Relaxed structures: amorphous As50Sb12Sn8Te30

A learned potential made each cell by melting and quenching, and DFT then relaxed it at 0 K.

A cell of the glass, with its volume free (As50Sb12Sn8Te30), relaxed in r2SCAN+rVV10:
100
Lattice="14.4296 0 0 0 14.4296 0 0 0 14.4296" pbc="T T T"
As 12.914 7.614 0.102
As 12.9 11.536 0.241
As 0.504 2.359 0.288
Sn 5.123 3.283 0.302
As 10.381 11.678 0.284
Sn 2.684 12.57 0.358
Te 7.644 1.46 0.515
Te 2.753 5.387 0.495
As 13.647 0.272 0.721
Sn 4.626 7.582 0.833
As 6.84 12.314 0.815
As 10.975 4.62 0.912
As 11.261 0.982 1.028
Te 9.781 8.079 1.5
As 6.806 9.951 1.631
As 13.102 5.176 2.029
Te 0.851 10.84 2.014
As 5.051 13.369 2.296
Sn 7.958 6.108 2.499
As 8.49 12.942 2.632
Te 2.683 8.999 3.143
Te 4.658 2.81 3.193
Sn 4.848 10.816 3.203
As 1.524 0.28 3.35
Te 12.973 2.919 3.437
Sn 3.03 5.188 3.443
As 8.342 10.572 3.578
As 1.21 2.739 3.683
Sb 11.707 6.917 3.741
Te 5.61 7.025 3.663
Te 12.275 10.109 3.798
Sb 7.637 1.947 3.885
Te 9.74 4.512 4.038
As 6.729 13.836 4.119
As 13.931 13.922 4.549
Te 10.053 0.415 4.776
As 3.429 14.314 4.858
As 2.705 12.016 5.401
Te 6.491 10.834 5.481
Te 13.861 6.436 5.615
As 10.648 10.506 5.835
As 9.629 8.24 5.908
Sb 14.215 9.251 5.972
As 0.99 2.859 6.107
As 0.439 12.371 6.219
As 13.599 1.19 6.395
As 4.316 8.35 6.492
Te 6.985 2.727 6.716
Sb 8.815 4.95 6.805
Te 3.288 5.919 6.753
Sb 3.006 1.36 7.058
As 6.482 7.255 7.062
Te 11.295 3.743 7.423
Sb 9.598 0.989 7.52
As 8.037 9.053 7.684
As 12.217 9.827 7.725
As 11.218 7.533 7.771
Te 3.747 11.968 7.834
Te 7.554 13.318 8.044
Sb 0.799 14.259 8.114
Sn 0.816 6.05 8.586
As 3.672 9.458 8.641
Te 11.562 13.519 8.69
Te 1.08 8.995 8.817
As 9.577 11.824 8.878
As 4.494 4.704 9.158
As 14.31 2.861 9.36
As 6.009 6.671 9.39
As 9.49 8.085 9.527
Te 8.404 5.653 9.956
Sb 6.317 1.316 10.181
Sn 11.87 4.023 10.33
Te 12.924 6.797 10.514
As 6.733 10.604 10.497
As 2.673 5.642 10.618
Te 9.088 1.36 10.811
As 1.742 3.364 10.945
As 4.782 12.104 11.043
Sb 2.021 0.331 11.221
As 13.856 1.193 11.168
As 8.606 12.129 11.169
Te 5.705 3.711 11.581
As 2.714 9.439 11.809
Te 4.613 7.525 12.087
Te 1.224 12.168 12.255
Te 5.776 14.082 12.435
As 14.214 3.249 12.508
Te 9.876 10.273 12.517
As 6.464 9.399 12.66
Sb 13.315 9.658 12.804
Sb 0.217 6.405 12.873
Sb 8.82 3.149 12.995
As 4.394 10.784 13.101
As 12.912 13.452 13.098
As 10.46 13.89 13.602
As 11.43 2.779 13.746
As 1.277 8.766 13.682
Te 2.714 1.179 13.917
As 10.753 6.642 13.887
Te 6.949 5.686 14.386

A cell of the glass, with its volume free (As50Sb12Sn8Te30), relaxed in r2SCAN+rVV10:
100
Lattice="14.4239 0 0 0 14.4239 0 0 0 14.4239" pbc="T T T"
Te 7.978 6.67 0.144
Te 3.892 7.469 0.639
As 3.379 11.219 0.599
Te 12.169 12.649 0.651
Te 7.867 2.741 1.268
As 11.325 3.935 1.333
Sn 5.807 4.827 1.262
As 13.821 3.893 1.579
Te 1.17 0.209 1.861
Te 8.272 13.313 2.058
As 6.618 9.711 2.452
As 8.26 7.833 2.564
As 0.403 10.727 2.558
As 11.227 5.966 2.823
Te 2.634 4.603 2.926
Te 3.955 12.272 2.938
Te 11.436 1.87 2.988
Sb 0.98 7 3.002
As 4.746 8.126 3.097
Te 10.951 10.065 3.301
Sn 10.896 13.044 3.342
As 14.1 13.01 3.309
As 13.483 5.255 3.627
As 6.499 6.439 3.668
As 4.9 1.718 3.781
Sb 8.81 2.431 3.875
As 13.367 9.494 4.172
As 2.287 10.607 4.19
As 6.413 14.187 4.427
Sn 0.851 2.128 4.673
As 7.267 10.531 4.736
Te 9.702 4.984 4.843
As 3.265 0.798 5.407
Sb 8.963 8.513 5.526
Te 1.681 7.715 5.612
Sb 1.062 12.587 5.582
As 5.482 3.268 5.655
Sb 3.471 5.171 5.666
As 4.637 13.141 5.853
As 6.572 7.039 6.045
Sb 5.168 9.325 5.997
Te 13.01 0.825 6.157
As 13.392 11.035 6.167
Sn 12.545 4.205 6.296
As 7.432 0.966 6.386
Te 12.591 7.12 6.701
Te 9.599 13.915 6.762
Te 1.29 3.738 7.05
As 4.229 1.994 7.381
Sb 7.799 11.99 7.829
As 5.661 14.332 7.774
As 0.227 9.679 7.872
Te 9.608 9.803 7.966
As 2.387 10.934 8.066
Sn 8.146 4.793 8.294
As 13.795 14.395 8.504
As 10.971 6.744 8.734
Te 5.947 9.314 8.735
Te 4.481 5.365 8.8
Te 10.986 4.082 8.904
Sb 2.265 7.069 8.922
As 12.015 12.682 8.86
Te 7.096 2.358 9.368
As 3.471 9.379 9.651
As 13.699 11.074 9.725
Sb 1.499 12.635 10.135
As 13.189 1.613 10.295
As 12.752 7.173 10.437
As 8.317 12.713 10.376
As 10.726 1.016 10.467
Te 1.996 2.617 10.556
As 0.438 4.774 10.649
As 6.057 13.62 10.934
Te 8.321 5.935 11.004
As 11.506 13.217 11.257
Sn 5.528 6.263 11.365
Sb 11.998 9.588 11.37
As 7.745 10.504 11.41
Te 1.897 6.674 11.74
As 13.748 14.149 11.829
As 5.444 11.389 11.964
Sn 7.656 2.839 12.068
As 11.639 5.864 12.238
Te 1.914 10.714 12.164
As 13.454 4.149 12.602
Te 10.472 2.192 12.8
As 3.176 14.28 12.78
As 7.018 0.267 12.927
Te 5.118 3.911 12.961
Te 1.884 2.109 13.302
Sb 5.982 8.39 13.405
Te 13.704 9.19 13.564
Te 9.183 10.432 13.615
Sb 9.564 13.252 13.953
As 1.697 12.756 14.069
Sn 13.239 0.882 14.305
As 5.597 12.058 14.34
As 5.06 0.059 14.398
As 14.371 5.666 14.373
As 12.312 7.063 14.36

A cell of the glass, with its volume free (As50Sb12Sn8Te30), relaxed in r2SCAN+rVV10:
100
Lattice="14.3853 0 0 0 14.3853 0 0 0 14.3853" pbc="T T T"
Te 3.671 0.003 0.133
As 7.54 5.678 0.201
As 13.7 0.2 0.696
Sn 3.503 4.077 0.912
As 0.615 2.353 1.108
As 12.113 4.73 1.177
As 9.356 7.211 1.153
As 8.591 3.716 1.376
Sb 13.481 7.016 1.427
Sn 9.083 0.046 1.591
Te 5.579 6.107 1.944
Te 5.468 1.82 2.033
As 1.687 10.023 1.955
Te 4.285 10.075 2.106
As 12.068 1.031 2.366
Sn 10.47 10.188 2.368
As 1.611 12.457 2.424
As 10.13 5.286 2.533
As 13.285 3.256 2.749
Te 7.064 12.412 2.658
Te 8.069 8.519 3.097
Te 1.377 5.118 3.233
As 7.15 3.5 3.358
As 13.792 12.368 3.563
Te 12.123 8.197 3.744
As 1.345 1.181 3.779
Te 8.646 1.404 4.228
As 1.321 8.949 4.198
As 3.271 12.396 4.247
As 13.414 0.314 4.335
Sn 5.974 0.089 4.368
Te 3.31 7.216 4.367
Te 10.459 12.119 4.685
As 1.312 3.29 5.165
Sb 9.482 6.865 5.194
Sb 7.887 10.931 5.342
Te 3.935 3.512 5.636
Te 5.145 9.183 5.575
As 2.319 14.249 5.611
Te 11.299 4.119 5.669
As 2.308 10.61 5.74
As 14.372 11.589 5.822
Te 6.968 5.574 6.212
Sn 11.88 10.549 6.837
Sn 8.681 3.168 6.98
As 1.354 6.001 7.015
Sb 4.393 1.075 7.08
As 0.488 13.599 7.189
Te 9.005 8.86 7.324
Te 6.382 12.32 7.347
Te 10.42 0.372 7.359
As 0.948 8.46 7.418
Sb 13.047 2.97 7.569
As 12.295 6.698 7.931
Sb 6.153 7.774 7.901
As 3.472 6.522 8.345
Te 2.126 2.33 8.484
As 14.103 5.193 8.695
Te 2.15 12.176 8.711
Te 11.917 12.802 8.721
As 13.355 8.7 8.91
Te 6.614 1.93 9.089
Sb 8.054 13.866 9.141
As 9.801 4.158 9.334
As 2.493 8.556 9.403
As 11.708 2.761 9.931
As 10.855 6.338 9.925
As 4.156 4.799 10.004
Te 9.321 10.621 10.269
As 0.754 1.141 10.415
As 0.525 7.599 10.598
Te 7.548 6.748 10.69
As 2.449 13.785 10.808
Sb 6.775 9.658 11.135
Sb 1.75 4.773 11.18
As 12.386 4.829 11.274
As 8.55 3.867 11.447
As 6.468 12.633 11.392
Sb 13.67 11.411 11.469
As 5.16 6.264 11.729
As 10.088 12.798 11.722
As 9.238 1.48 11.849
Sb 5.195 0.575 12.136
As 1.835 2.344 12.303
Te 3.178 10.63 12.309
As 1.391 12.568 12.692
Sb 0.336 9.059 12.839
As 12.829 1.073 12.905
Te 5.442 3.929 12.942
As 10.508 4.553 12.913
As 8.121 12.753 13.202
As 14.128 3.174 13.337
As 7.575 0.798 13.543
Te 12.141 7.948 13.489
Te 11.804 12.027 13.545
As 10.742 2.15 13.699
Te 1.849 6.092 13.712
Te 7.21 9.321 13.9
Sn 5.205 11.848 14.246
Sn 4.493 8.069 14.265

A cell of the glass, with its volume free (As50Sb12Sn8Te30), relaxed in r2SCAN+rVV10:
100
Lattice="14.4002 0 0 0 14.4002 0 0 0 14.4002" pbc="T T T"
Sn 0.226 4.804 0.042
Te 13.845 0.47 0.074
Te 2.945 12.182 0.154
As 7.876 12.878 0.342
Sb 6.494 1.117 0.494
As 1.336 8.47 0.716
Te 9.264 2.061 0.766
As 3.745 4.349 1.071
Sn 0.445 11.04 1.23
As 8.598 6.471 1.309
Te 6.543 8.039 1.26
As 10.821 11.63 1.289
As 13.922 7.095 1.489
As 6.12 3.678 1.616
As 12.101 9.434 1.636
Sn 2.374 0.581 1.775
As 12.211 0.328 2.171
Sb 5.408 11.498 2.449
Sb 3.158 8.29 2.661
Te 5.326 14.369 2.911
As 13.46 2.4 2.956
As 11.642 4.174 2.958
As 13.548 12.837 3.058
As 9.511 2.952 3.233
Te 2.714 3.265 3.262
As 2.88 10.903 3.306
As 0.296 5.797 3.449
Te 10.683 8.117 3.422
As 9.713 11.383 3.478
Te 8.262 5.284 3.708
As 9.116 13.823 3.692
As 14.397 9.312 4.399
Te 1.124 13.98 4.402
As 1.625 7.43 4.682
As 11.889 11.767 4.707
Sb 5.27 2.837 4.797
Sb 5.711 8.077 4.837
Te 6.543 10.809 4.968
As 11.162 14.09 5.096
As 11.646 4.377 5.446
As 12.385 8.293 5.458
Te 13.46 2.411 5.588
As 13.415 6.083 5.596
As 7.755 13.725 5.785
Sb 3.175 11.106 6.008
Te 3.832 0.706 6.077
Sb 7.94 1.963 6.155
As 2.053 4.307 6.604
Te 4.654 4.992 6.575
Te 7.902 7.461 6.57
As 0.714 10.066 6.652
Te 3.886 8.539 6.943
As 13.994 12.22 6.999
As 9.812 13.674 7.218
Te 10.085 11.068 7.499
Sn 8.712 4.658 8.026
As 0.628 0.905 8.242
Sb 2.925 2.306 8.267
As 1.568 12.997 8.252
Te 10.618 6.92 8.374
Te 6.871 1.845 8.704
Te 1.321 5.728 8.737
As 7.165 9 8.653
Sb 5.548 13.387 8.775
Sn 12.415 11.569 9.102
Sb 13.315 4.12 9.265
As 8.008 13.131 9.818
As 5.561 7.521 9.856
As 9.256 8.601 9.984
Te 4.424 10.76 9.983
As 7.144 5.66 10.112
As 12.976 9.028 10.092
Te 1.196 9.45 10.099
Te 11.829 14.196 10.108
As 0.727 12.023 10.437
Te 9.998 3.493 10.501
Te 4.072 0.412 10.795
Sb 0.118 0.539 10.793
Sb 11.654 5.778 10.962
Sn 2.425 3.943 11.117
As 7.743 11.102 11.231
As 14.072 3.007 11.56
Te 5.6 4.103 11.592
As 8.518 6.962 11.701
Sn 3.029 12.373 11.731
As 7.601 0.074 11.843
As 6.381 8.175 12.151
As 9.979 11.458 12.15
Te 1.591 6.339 12.406
Te 13.134 9.129 12.732
Sn 11.642 2.132 12.759
As 6.394 12.526 12.817
As 9.595 13.722 13.17
Te 13.36 12.078 13.359
As 5.438 6.328 13.594
Te 3.46 2.411 13.685
Te 11.747 4.817 13.888
As 7.352 4.819 14.15
As 10.935 8.385 14.102
As 9.304 10.309 14.243

A cell of the glass, with its volume free (As50Sb12Sn8Te30), relaxed in r2SCAN+rVV10:
100
Lattice="14.4288 0 0 0 14.4288 0 0 0 14.4288" pbc="T T T"
As 14.09 0.695 0.263
As 1.309 3.793 0.496
As 4.467 13.85 0.575
Te 6.953 8.917 0.711
As 11.865 2.938 1.025
Sn 5.173 4.497 0.994
Te 2.314 12.388 1.087
As 1.817 1.482 1.284
Sn 12.558 8.934 1.436
Te 6.572 1.837 1.457
As 9.096 1.251 1.972
Sb 13.649 4.641 2.048
As 1.363 8.953 1.992
Te 10.54 6.879 2.091
As 10.288 11.717 2.104
As 3.801 9.444 2.311
As 3.988 6.965 2.522
As 9.971 3.51 2.554
Te 7.832 12.411 2.636
As 11.624 13.714 2.734
As 1.638 6.786 3.202
Te 7.255 5.718 3.319
Te 3.459 3.517 3.612
Sn 8.601 8.454 3.552
Te 13.286 11.872 3.74
As 8.366 0.173 4.078
Te 13.733 2.564 4.052
As 11.003 10.524 4.175
Sb 5.499 1.723 4.281
Te 4.798 13.109 4.359
As 5.114 6.51 4.678
As 3.432 9.835 4.744
As 10.609 14.188 4.938
Sb 11.06 3.158 5.01
As 5.722 8.899 5.036
Sb 11.777 6.012 5.304
Te 7.732 3.616 5.403
As 2.041 7.814 5.411
Te 14.084 8.953 5.555
As 7.845 11.198 5.826
As 10.229 11.991 6.013
As 9.504 7.316 6.062
Sb 1.821 2.679 6.267
Sn 0.859 11.716 6.414
As 6.519 13.295 6.382
As 7.481 6.269 7.023
Te 0.289 0.412 7.111
Te 4.343 1.707 7.331
Sb 3.942 13.287 7.479
Sb 6.07 8.535 7.715
As 8.095 2.269 7.856
As 10.129 8.798 7.927
Te 3.947 5.306 8.028
Te 2.998 10.168 8.046
Te 12.493 5.713 8.113
As 0.758 6.056 8.148
As 8.073 10.263 8.136
Te 12.896 11.902 8.134
Te 9.428 0.061 8.245
Sn 13.167 8.761 8.535
As 1.86 3.917 8.805
As 9.738 3.734 8.925
As 8.113 5.633 9.277
Te 12.821 2.205 9.755
Sn 0.975 0.865 9.924
As 9.785 7.334 9.936
Te 6.387 2.373 10.031
Sn 2.813 8.447 10.202
As 4.504 6.368 10.437
As 0.554 7.082 10.426
As 13.97 12.68 10.432
Te 3.865 13.76 10.351
Sn 7.568 14.097 10.557
As 10.423 11.45 10.779
Sb 5.498 11.573 11.03
As 11.771 13.506 11.14
Te 7.948 8.816 11.186
As 8.687 3.27 11.268
As 11.939 9.528 11.32
Sb 2.356 5.205 11.641
As 14.148 10.555 11.718
Sb 13.205 4.11 11.754
Te 3.336 10.196 12.382
Te 9.214 1.048 12.504
Te 4.596 2.906 12.88
Sb 5.291 7.757 13.014
As 0.399 2.464 13.067
Te 6.929 5.277 13.165
As 9.792 11.654 13.216
Te 10.876 4.344 13.423
As 3.035 0.862 13.536
As 0.858 13.264 13.502
As 10.958 9.524 13.62
Te 6.288 12.62 13.55
As 11.785 13.153 13.581
Sb 9 7.509 13.656
As 13.59 11.481 13.92
As 3.117 6.44 13.989
Te 13.59 6.899 13.986
As 1.445 8.268 14.042

A cell of the glass, with its volume free (As50Sb12Sn8Te30), relaxed in r2SCAN+rVV10:
100
Lattice="14.3694 0 0 0 14.3694 0 0 0 14.3694" pbc="T T T"
As 12.851 7.635 0.023
As 10.081 0.783 0.072
As 10.5 8.422 0.215
As 13.328 13.112 0.169
Sb 7.546 13.654 0.217
As 11.413 11.752 0.991
Te 9.319 6.232 1.12
Te 12.833 1.234 1.155
Te 6.404 2.151 1.261
As 9.029 2.733 1.286
Te 3.93 11.431 1.537
Te 2.593 7.449 1.622
As 11.532 4.958 1.689
Te 7.4 9.306 1.847
Sn 1.06 10.411 2.213
As 10.492 13.66 2.251
As 12.814 6.986 2.452
Sb 3.233 14.06 2.548
Te 2.295 3.05 2.617
As 10.914 8.598 2.715
As 8.226 12.919 2.766
Sn 5.139 7.995 2.91
As 12.41 10.594 2.945
Te 0.632 13.265 3.285
As 9.852 2.089 3.529
Te 6.023 5.432 3.517
Sb 14.336 3.923 3.942
Sb 7.533 0.879 4.132
As 5.802 11.492 4.195
Sn 8.383 6.707 4.639
As 3.982 3.017 4.672
Te 10.19 4.402 4.741
Te 1.421 6.155 4.887
Sb 11.081 12.068 4.856
As 4.478 13.515 4.911
As 4.8 9.457 5.186
Te 2.208 9.864 5.192
Te 12.455 0.782 5.543
As 9.299 10.163 5.56
Te 11.75 7.679 5.835
As 2.523 1.463 5.933
Sb 2.098 12.721 5.863
As 3.518 5.045 6.097
As 7.502 11.71 6.182
As 0 2.674 6.309
Te 6.539 3.313 6.603
Te 13.241 11.275 6.645
Te 8.683 14.045 6.585
Sb 12.716 4.685 7.491
Te 7.102 5.961 7.463
Sb 14.149 7.225 7.527
As 13.525 13.764 7.461
As 2.071 3.955 7.846
Sn 10.738 9.671 7.838
As 3.589 1.943 8.064
As 5.229 13.427 8.104
As 3.275 11.654 8.295
Te 9.692 2.761 8.407
As 5.004 9.873 8.395
As 6.84 11.524 8.6
Sb 9.736 5.905 8.685
Sn 7.042 1.667 9.03
Te 8.427 8.54 9.192
As 11.722 14.155 9.155
As 2.059 0.441 9.338
Te 2.277 6.154 9.39
Te 10.38 11.982 9.725
Te 13.582 3.381 9.833
Te 12.52 7.946 9.838
As 3.887 13.27 10.108
As 14.234 11.843 10.218
As 2.185 9.553 10.518
Te 5.552 3.694 10.804
As 5.344 7.149 10.793
As 4.677 9.548 10.855
As 13.46 14.086 10.9
Sb 10.741 2.661 11.036
Sn 14.277 5.893 11.215
As 2.323 1.95 11.27
Te 9.604 5.31 11.547
As 4.653 1.332 11.749
Te 8.507 0.882 11.799
Sb 12.353 10.719 11.831
As 1.72 11.629 11.837
As 7.285 7.595 12.337
As 1.21 8.364 12.541
As 3.904 6.149 12.577
As 11.833 13.265 12.592
Sn 7.513 3.541 12.971
Te 8.679 11.567 12.983
As 1.561 0.516 13.131
As 14.031 2.162 13.327
Sn 6.428 9.941 13.544
As 0.321 10.44 13.544
Sb 4.912 12.769 13.602
As 12.497 5.293 13.665
As 3.39 8.329 13.658
As 3.853 1.046 14.116
Te 6.059 6.091 14.148
Te 0.595 4.431 14.253
